Relaxed surfaces of CoV2 (I4/mmm)

Miller indices refer to the conventional cell with roughly a = 2.9 Å, c = 8.8 Å. A slab's termination, or an adsorbate's site, needn't be the most stable one. Unless it was free, the lattice is the bulk crystal's, which may come from another functional.

A (110) slab (5 Co and 10 V atoms, net moment 7.3 μB), relaxed in RPBE:
15
Lattice="4.1769 0 0 -2.0885 4.4144 0 0 0 22.9138" pbc="T T F"
V 2.088 1.415 7.312
V 0 2.999 7.312
Co 0 0 7.531
V 0 1.469 9.348
V 2.088 2.945 9.348
Co 2.088 0 9.424
Co 0 0 11.457
V 2.088 1.464 11.457
V 0 2.951 11.457
Co 2.088 0 13.49
V 0 1.469 13.565
V 2.088 2.945 13.565
Co 0 0 15.383
V 2.088 1.415 15.601
V 0 2.999 15.601

A (110) slab with H added as an adsorbate (15 Co, 1 H and 30 V atoms, net moment 21 μB), relaxed in RPBE with the first 27 atoms held:
46
Lattice="-6.2654 4.4144 0 -6.2654 -4.4144 0 0 0 22.9138" pbc="T T F"
V -10.442 -1.415 6.062
V -6.265 -1.415 6.062
V -2.088 -1.415 6.062
V -10.442 1.415 6.062
V -6.265 1.415 6.062
V -2.088 1.415 6.062
Co -8.354 0 6.281
Co -4.177 0 6.281
Co 0 0 6.281
V -6.265 -2.945 8.098
V -8.354 -1.469 8.098
V -4.177 -1.469 8.098
V -8.354 1.469 8.098
V -4.177 1.469 8.098
V -6.265 2.945 8.098
Co -10.442 0 8.174
Co -6.265 0 8.174
Co -2.088 0 8.174
V -10.442 -1.464 10.207
V -6.265 -1.464 10.207
V -2.088 -1.464 10.207
Co -8.354 0 10.207
Co -4.177 0 10.207
Co 0 0 10.207
V -10.442 1.464 10.207
V -6.265 1.464 10.207
V -2.088 1.464 10.207
Co -10.437 0.002 12.239
Co -6.271 -0.002 12.239
Co -2.088 0 12.235
V -6.263 -2.94 12.316
V -8.353 -1.467 12.319
V -4.179 -1.474 12.316
V -8.354 1.467 12.319
V -4.176 1.468 12.319
V -6.266 2.946 12.319
Co -12.521 -0.003 14.116
Co -8.354 0 14.137
Co -4.186 0.003 14.116
V -10.436 -1.408 14.347
V -2.078 -1.427 14.335
V -6.271 1.408 14.347
V -2.099 1.427 14.335
V -6.236 -1.438 14.392
V -10.471 1.438 14.392
H -5.221 -2.207 15.682

A (110) slab with H added as an adsorbate (15 Co, 1 H and 30 V atoms, net moment 21.5 μB), relaxed in RPBE with the first 27 atoms held:
46
Lattice="-6.2654 4.4144 0 -6.2654 -4.4144 0 0 0 22.9138" pbc="T T F"
V -10.442 -1.415 6.062
V -6.265 -1.415 6.062
V -2.088 -1.415 6.062
V -10.442 1.415 6.062
V -6.265 1.415 6.062
V -2.088 1.415 6.062
Co -8.354 0 6.281
Co -4.177 0 6.281
Co 0 0 6.281
V -6.265 -2.945 8.098
V -8.354 -1.469 8.098
V -4.177 -1.469 8.098
V -8.354 1.469 8.098
V -4.177 1.469 8.098
V -6.265 2.945 8.098
Co -10.442 0 8.174
Co -6.265 0 8.174
Co -2.088 0 8.174
V -10.442 -1.464 10.207
V -6.265 -1.464 10.207
V -2.088 -1.464 10.207
Co -8.354 0 10.207
Co -4.177 0 10.207
Co 0 0 10.207
V -10.442 1.464 10.207
V -6.265 1.464 10.207
V -2.088 1.464 10.207
Co -6.265 0.006 12.228
V -6.265 -2.944 12.278
V -8.352 -1.47 12.319
V -4.178 -1.47 12.319
Co -10.446 0.004 12.251
Co -2.084 0.004 12.251
V -8.359 1.467 12.322
V -4.171 1.467 12.322
V -6.265 2.942 12.328
Co -6.265 -4.404 14.142
Co -8.357 -0.004 14.137
Co -4.173 -0.004 14.137
V -10.403 -1.455 14.349
V -2.128 -1.455 14.349
V -6.265 -1.415 14.331
V -10.496 1.404 14.365
V -6.265 1.42 14.359
V -2.035 1.404 14.365
H -6.265 -3.062 15.315

A (110) slab with H added as an adsorbate (15 Co, 1 H and 30 V atoms, net moment 22.6 μB), relaxed in RPBE with the first 27 atoms held:
46
Lattice="-6.2654 4.4144 0 -6.2654 -4.4144 0 0 0 22.9138" pbc="T T F"
V -10.442 -1.415 6.062
V -6.265 -1.415 6.062
V -2.088 -1.415 6.062
V -10.442 1.415 6.062
V -6.265 1.415 6.062
V -2.088 1.415 6.062
Co -8.354 0 6.281
Co -4.177 0 6.281
Co 0 0 6.281
V -6.265 -2.945 8.098
V -8.354 -1.469 8.098
V -4.177 -1.469 8.098
V -8.354 1.469 8.098
V -4.177 1.469 8.098
V -6.265 2.945 8.098
Co -10.442 0 8.174
Co -6.265 0 8.174
Co -2.088 0 8.174
V -10.442 -1.464 10.207
V -6.265 -1.464 10.207
V -2.088 -1.464 10.207
Co -8.354 0 10.207
Co -4.177 0 10.207
Co 0 0 10.207
V -10.442 1.464 10.207
V -6.265 1.464 10.207
V -2.088 1.464 10.207
Co -10.45 0 12.235
Co -6.262 0 12.239
V -6.268 -2.935 12.319
V -8.354 -1.473 12.319
V -4.176 -1.466 12.303
Co -2.061 0 12.272
V -8.354 1.473 12.319
V -4.176 1.466 12.303
V -6.268 2.935 12.319
Co -8.32 0 14.116
Co -4.17 0 14.116
Co -0.096 0 14.182
V -6.255 -1.415 14.345
V -6.255 1.415 14.345
V -10.44 -1.378 14.372
V -2.127 -1.441 14.358
V -10.44 1.378 14.372
V -2.127 1.441 14.358
H -11.459 0 15.367

A (110) slab with S added as an adsorbate (15 Co, 1 S and 30 V atoms, net moment 21.5 μB), relaxed in RPBE with the first 27 atoms held:
46
Lattice="-6.2654 4.4144 0 -6.2654 -4.4144 0 0 0 22.9138" pbc="T T F"
V -10.442 -1.415 6.062
V -6.265 -1.415 6.062
V -2.088 -1.415 6.062
V -10.442 1.415 6.062
V -6.265 1.415 6.062
V -2.088 1.415 6.062
Co -8.354 0 6.281
Co -4.177 0 6.281
Co 0 0 6.281
V -6.265 -2.945 8.098
V -8.354 -1.469 8.098
V -4.177 -1.469 8.098
V -8.354 1.469 8.098
V -4.177 1.469 8.098
V -6.265 2.945 8.098
Co -10.442 0 8.174
Co -6.265 0 8.174
Co -2.088 0 8.174
V -10.442 -1.464 10.207
V -6.265 -1.464 10.207
V -2.088 -1.464 10.207
Co -8.354 0 10.207
Co -4.177 0 10.207
Co 0 0 10.207
V -10.442 1.464 10.207
V -6.265 1.464 10.207
V -2.088 1.464 10.207
Co -10.442 -0.017 12.191
V -6.262 -2.958 12.334
V -8.33 -1.468 12.319
V -4.177 -1.495 12.29
Co -6.226 -0.011 12.286
Co -2.128 -0.011 12.286
V -8.357 1.456 12.334
V -4.177 1.507 12.271
V -6.289 2.946 12.319
Co -8.28 -0.014 14.138
Co -0.074 -0.014 14.138
Co -4.177 0.089 14.112
V -8.322 -2.935 14.326
V -10.442 -1.399 14.338
V -6.297 1.479 14.326
V -6.18 -1.439 14.413
V -2.174 -1.439 14.413
V -10.442 1.242 14.386
S -4.177 -1.368 15.891
